Relaxed structures: Pnma CaZrO3(010) on P4/nmm LaSF(001)

1 cell of CaZrO3(010) on 2 of LaSF(001), with [100] along [110]; the film is strained by +2.5% and −0.9% in the plane and −0.3% along its normal. The learned potential PET-MAD placed the film on the substrate, for up to three pairs of terminations. DFT then relaxed up to 6 Å on each side of the interface, with the rest of the substrate held and the rest of the film rigid, and the same atoms of each slab alone.

The interface (10 Ca, 12 F, 12 La, 30 O, 12 S and 10 Zr atoms), relaxed in r2SCAN+rVV10:
86
Lattice="4.0386 4.0386 0 -4.0386 4.0386 0 0 0 53.76" pbc="T T F"
S -2.017 4.04 7.324
S 2.022 4.04 7.324
La 0.004 2.014 8.22
La 0.004 6.053 8.22
F -4.033 4.034 9.837
F 0.006 4.034 9.837
F -2.017 6.054 9.835
F 2.022 6.054 9.835
La -2.017 4.037 11.441
La 2.022 4.037 11.441
S 0 2.019 12.264
S 0 6.058 12.264
S -2.019 4.039 14.37
S 2.019 4.039 14.37
La 0 2.019 15.192
La 0 6.058 15.192
F 0 0 16.784
F -2.019 2.019 16.784
F 2.019 2.019 16.784
F 0 4.039 16.784
La -2.019 4.039 18.375
La 2.019 4.039 18.375
S 0 2.019 19.197
S 0 6.058 19.197
S -2.019 4.039 21.302
S 2.019 4.039 21.302
La 0.003 2.023 22.127
La 0.016 6.046 22.123
F -0.036 4.027 23.632
F -2.001 2.034 23.679
F -1.983 6.076 23.776
F -0.004 8.055 23.802
La -1.96 4.025 25.121
La 2.255 3.924 25.725
S -0.023 2.128 26.019
S 0.171 5.846 26.038
O 3.062 3.853 27.999
O -2.32 5.263 28.362
Zr -0.23 1.794 28.633
Zr -0.362 5.931 28.623
O -0.051 3.804 29.03
O 1.667 6.109 29.058
Ca -2.081 3.947 30.468
Ca 1.773 4.135 30.491
O -0.058 1.169 30.554
O -0.892 6.236 30.555
O 0.039 3.859 32.063
O 1.701 6.243 32.093
Zr -0.326 1.829 32.552
Zr -0.327 5.882 32.551
O 3.36 3.862 33.04
O -2.338 5.517 33.006
O -0.58 2.443 34.529
Ca 1.558 3.63 34.529
Ca -2.568 3.713 34.529
O 0.275 5.609 34.529
O 3.315 3.865 36.075
O -2.34 5.478 36.08
Zr -0.322 1.845 36.522
Zr -0.321 5.884 36.522
O 0.076 3.864 36.971
O 1.697 6.288 36.964
O -0.062 1.247 38.515
Ca -2.113 4.015 38.514
Ca 1.837 4.097 38.514
O -0.916 6.159 38.515
O 0.078 3.863 40.06
O 1.698 6.288 40.065
Zr -0.321 1.845 40.508
Zr -0.321 5.884 40.508
O 3.318 3.865 40.957
O -2.338 5.481 40.951
O -0.581 2.444 42.484
Ca -2.552 3.701 42.472
Ca 1.536 3.651 42.476
O 0.278 5.621 42.484
O 3.201 3.842 44.111
O -2.362 5.366 44.11
Zr -0.331 1.867 44.52
Zr -0.296 5.871 44.52
O 0.157 3.847 44.913
O 1.683 6.36 44.912
Ca 2.046 3.943 46.25
Ca -2.258 4.21 46.249
O -0.155 1.245 46.448
O -0.92 6.047 46.447

The strained slab of Pnma CaZrO3(010) alone (10 Ca, 30 O and 10 Zr atoms), relaxed in r2SCAN+rVV10:
50
Lattice="4.0386 4.0386 0 -4.0386 4.0386 0 0 0 32" pbc="T T F"
O 3.282 3.846 6.886
O -2.352 5.44 6.888
Zr -0.229 1.754 7.307
Zr -0.406 5.969 7.307
O -0.126 3.811 7.647
O 1.652 6.072 7.649
Ca -2.089 3.907 9.067
Ca 1.747 4.109 9.067
O -0.017 1.241 9.209
O -0.919 6.183 9.208
O 0.056 3.863 10.724
O 1.702 6.256 10.729
Zr -0.328 1.835 11.213
Zr -0.327 5.869 11.212
O 3.377 3.866 11.684
O -2.333 5.537 11.685
O -0.577 2.449 13.182
Ca 1.561 3.635 13.182
Ca -2.565 3.718 13.182
O 0.278 5.614 13.182
O 3.318 3.87 14.728
O -2.337 5.483 14.733
Zr -0.319 1.85 15.175
Zr -0.318 5.889 15.175
O 0.079 3.869 15.624
O 1.7 6.293 15.617
O -0.06 1.252 17.168
Ca -2.11 4.021 17.167
Ca 1.84 4.102 17.168
O -0.913 6.164 17.168
O 0.081 3.869 18.713
O 1.701 6.293 18.718
Zr -0.318 1.85 19.161
Zr -0.318 5.889 19.161
O 3.321 3.871 19.61
O -2.336 5.486 19.605
O -0.578 2.449 21.137
Ca -2.549 3.707 21.126
Ca 1.539 3.656 21.129
O 0.28 5.627 21.137
O 3.204 3.847 22.765
O -2.359 5.372 22.763
Zr -0.328 1.873 23.174
Zr -0.293 5.877 23.174
O 0.16 3.853 23.566
O 1.686 6.365 23.565
Ca 2.048 3.948 24.903
Ca -2.255 4.215 24.902
O -0.152 1.25 25.102
O -0.918 6.052 25.1

The interface (10 Ca, 12 F, 12 La, 30 O, 12 S and 10 Zr atoms), relaxed in r2SCAN+rVV10:
86
Lattice="4.0386 4.0386 0 -4.0386 4.0386 0 0 0 53.76" pbc="T T F"
S -2.017 4.04 7.331
S 2.022 4.04 7.331
La 0.004 2.014 8.226
La 0.004 6.053 8.226
F -4.033 4.034 9.843
F 0.006 4.034 9.843
F -2.017 6.054 9.841
F 2.022 6.054 9.841
La -2.017 4.037 11.447
La 2.022 4.037 11.447
S 0 2.019 12.271
S 0 6.058 12.271
S -2.019 4.039 14.377
S 2.019 4.039 14.377
La 0 2.019 15.199
La 0 6.058 15.199
F 0 0 16.79
F -2.019 2.019 16.79
F 2.019 2.019 16.79
F 0 4.039 16.79
La -2.019 4.039 18.381
La 2.019 4.039 18.381
S 0 2.019 19.203
S 0 6.058 19.203
S -2.019 4.039 21.309
S 2.019 4.039 21.309
La 0.009 2.011 22.134
La -0.006 6.064 22.134
F -2.017 2.019 23.75
F -4.036 4.036 23.704
F -2.016 6.056 23.704
F 0.004 4.035 23.75
La -1.986 4.011 25.36
La 1.999 4.064 25.357
S 0.055 1.942 25.973
S -0.069 6.106 25.973
O -1.754 3.721 28.141
O 1.711 4.293 28.142
Ca 0.212 2.507 28.502
Ca 0.499 6.259 28.502
O 0.164 0.663 29.859
O -1.344 6.21 29.859
Zr -1.874 4.241 30.152
Zr 2.233 4.172 30.151
O 0.163 3.773 30.549
O 1.766 6.21 30.548
Ca -0.058 2.016 32.179
O 2.763 3.922 32.179
O -2.122 4.773 32.179
Ca 0.009 5.989 32.176
O 0.158 3.78 33.717
O 1.775 6.206 33.712
Zr -1.862 4.186 34.158
Zr 2.177 4.186 34.158
O 0.157 0.551 34.601
O -1.465 6.204 34.607
Ca 0.385 2.318 36.151
O -1.603 3.588 36.151
O 1.582 4.461 36.151
Ca 0.296 6.438 36.151
O 0.157 0.552 37.701
O -1.462 6.204 37.697
Zr -1.861 4.186 38.144
Zr 2.177 4.186 38.145
O 0.16 3.783 38.588
O 1.778 6.206 38.594
Ca -0.07 2.015 40.137
O 2.773 3.911 40.137
O -2.12 4.784 40.137
Ca 0.017 5.971 40.137
O 0.158 3.78 41.688
O 1.775 6.206 41.683
Zr -1.879 4.173 42.117
Zr 2.167 4.164 42.116
O 0.15 0.537 42.587
O -1.474 6.196 42.595
O -1.581 3.578 44.118
O 1.574 4.469 44.118
Ca 0.392 2.223 44.247
Ca 0.213 6.438 44.25
O 0.103 0.348 45.68
O -1.656 6.149 45.686
Zr -1.778 4.095 46.022
Zr 2.088 4.269 46.022
O 0.139 3.721 46.42
O 1.717 6.184 46.428

The strained slab of Pnma CaZrO3(010) alone (10 Ca, 30 O and 10 Zr atoms), relaxed in r2SCAN+rVV10:
50
Lattice="4.0386 4.0386 0 -4.0386 4.0386 0 0 0 32" pbc="T T F"
O -1.684 3.586 6.9
O 1.581 4.359 6.9
Ca 0.253 2.518 7.096
Ca 0.513 6.295 7.095
O 0.15 0.631 8.426
O -1.375 6.194 8.424
Zr -1.865 4.214 8.823
Zr 2.209 4.179 8.823
O 0.145 3.682 9.238
O 1.676 6.189 9.236
Ca -0.055 2.009 10.869
O 2.775 3.921 10.853
O -2.121 4.782 10.853
Ca 0.005 5.987 10.866
O 0.162 3.781 12.393
O 1.778 6.207 12.388
Zr -1.858 4.186 12.835
Zr 2.181 4.187 12.835
O 0.161 0.552 13.277
O -1.461 6.205 13.284
Ca 0.389 2.318 14.827
O -1.599 3.588 14.828
O 1.586 4.462 14.828
Ca 0.3 6.438 14.828
O 0.161 0.552 16.378
O -1.458 6.205 16.373
Zr -1.858 4.187 16.821
Zr 2.181 4.187 16.821
O 0.163 3.784 17.264
O 1.781 6.207 17.27
Ca -0.066 2.016 18.814
O 2.777 3.912 18.814
O -2.117 4.785 18.814
Ca 0.021 5.972 18.814
O 0.162 3.781 20.365
O 1.778 6.207 20.36
Zr -1.875 4.174 20.794
Zr 2.171 4.165 20.793
O 0.154 0.538 21.263
O -1.47 6.197 21.272
O -1.577 3.579 22.795
O 1.578 4.47 22.794
Ca 0.396 2.224 22.924
Ca 0.217 6.439 22.927
O 0.107 0.349 24.357
O -1.652 6.149 24.362
Zr -1.774 4.096 24.699
Zr 2.091 4.27 24.698
O 0.142 3.722 25.096
O 1.721 6.185 25.105
